Relaxed structures: P63/mmc Zr(10-11) on Fm-3m PbSe(100)

3 cells of Zr(10-11) on 3 of PbSe(100), with [2-1-1-3] along [001]; the film is strained by +2.6% and −2.9% in the plane and +0.1% along its normal. The learned potential PET-MAD placed the film on the substrate, for up to three pairs of terminations. DFT then relaxed up to 6 Å on each side of the interface, with the rest of the substrate held and the rest of the film rigid, and the same atoms of each slab alone.

The interface (Pb24Se24Zr30), relaxed in r2SCAN+rVV10:
78
Lattice="4.3452 4.3452 0 -8.6904 4.3452 0 0 0 48" pbc="T T F"
Pb -2.178 2.171 6.993
Pb 2.167 2.171 6.993
Se -4.348 4.338 6.972
Se -0.003 4.338 6.972
Pb -2.178 6.516 6.993
Se -4.348 8.683 6.972
Se -2.177 2.169 9.877
Se 2.168 2.169 9.877
Pb -4.349 4.345 9.87
Pb -0.004 4.345 9.87
Pb 4.342 4.345 9.87
Se -2.177 6.514 9.877
Se 0 0 13.079
Pb -2.173 2.173 13.079
Pb 2.173 2.173 13.079
Se -4.345 4.345 13.079
Se 0 4.345 13.079
Pb -2.173 6.518 13.079
Pb 0 0 16.151
Se -2.173 2.173 16.151
Se 2.173 2.173 16.151
Pb -4.345 4.345 16.151
Pb 0 4.345 16.151
Se -2.173 6.518 16.151
Se 0 0 19.224
Pb -2.173 2.173 19.224
Pb 2.173 2.173 19.224
Se -4.345 4.345 19.224
Se 0 4.345 19.224
Pb -2.173 6.518 19.224
Pb 0 0 22.296
Se -2.173 2.173 22.296
Se 2.173 2.173 22.296
Pb -4.345 4.345 22.296
Pb 0 4.345 22.296
Se -2.173 6.518 22.296
Pb -6.54 6.493 25.221
Pb -2.238 2.12 25.261
Se -0.001 4.332 25.312
Se 4.329 4.334 25.29
Se -4.341 4.355 25.278
Pb -2.217 6.52 25.275
Pb -1.106 3.003 28.409
Pb -6.159 6.622 28.512
Pb -2.728 5.866 28.583
Se 1.126 5.08 29.234
Se -4.816 3.769 29.262
Se -8.439 4.495 29.289
Zr 0.674 2.622 30.975
Zr -0.834 5.502 30.994
Zr -2.947 3.313 31.148
Zr -6.625 4.049 31.15
Zr -4.468 6.238 31.161
Zr 2.825 4.778 31.28
Zr -0.952 2.713 33.433
Zr -2.446 5.563 33.428
Zr -3.872 8.433 33.541
Zr 2.2 2.435 33.679
Zr 0.731 5.393 33.709
Zr -5.06 3.899 33.762
Zr -2.837 3.459 35.837
Zr 2.956 4.908 35.837
Zr -4.286 6.356 35.837
Zr 0.25 3.31 36.247
Zr -6.992 4.759 36.247
Zr -1.198 6.207 36.247
Zr 2.531 2.833 38.27
Zr -4.711 4.281 38.27
Zr 1.082 5.73 38.27
Zr -0.115 1.063 38.779
Zr -1.564 3.96 38.779
Zr -3.012 6.857 38.779
Zr 0.809 3.656 40.649
Zr -6.433 5.105 40.649
Zr -0.639 6.553 40.649
Zr -1.912 1.874 41.037
Zr -3.361 4.771 41.037
Zr -4.809 7.667 41.037

The strained slab of P63/mmc Zr(10-11) alone (Zr30), relaxed in r2SCAN+rVV10:
30
Lattice="4.3452 4.3452 0 -8.6904 4.3452 0 0 0 23.04" pbc="T T F"
Zr 0.861 2.015 6.491
Zr -6.381 3.464 6.491
Zr -0.588 4.912 6.492
Zr -3.283 3.157 6.9
Zr 2.51 4.605 6.901
Zr -4.732 6.053 6.9
Zr -0.949 2.867 8.814
Zr -8.191 4.315 8.814
Zr -2.398 5.763 8.814
Zr 2.182 2.607 9.258
Zr -5.061 4.055 9.258
Zr 0.733 5.504 9.258
Zr -2.826 3.563 11.316
Zr 2.967 5.011 11.316
Zr -4.275 6.46 11.316
Zr 0.261 3.414 11.725
Zr -6.981 4.862 11.725
Zr -1.187 6.311 11.725
Zr 2.542 2.937 13.748
Zr -4.7 4.385 13.748
Zr 1.093 5.833 13.748
Zr -0.104 1.167 14.257
Zr -1.553 4.064 14.257
Zr -3.001 6.96 14.257
Zr 0.82 3.76 16.127
Zr -6.422 5.208 16.127
Zr -0.628 6.657 16.127
Zr -1.901 1.977 16.515
Zr -3.35 4.874 16.515
Zr -4.798 7.771 16.515
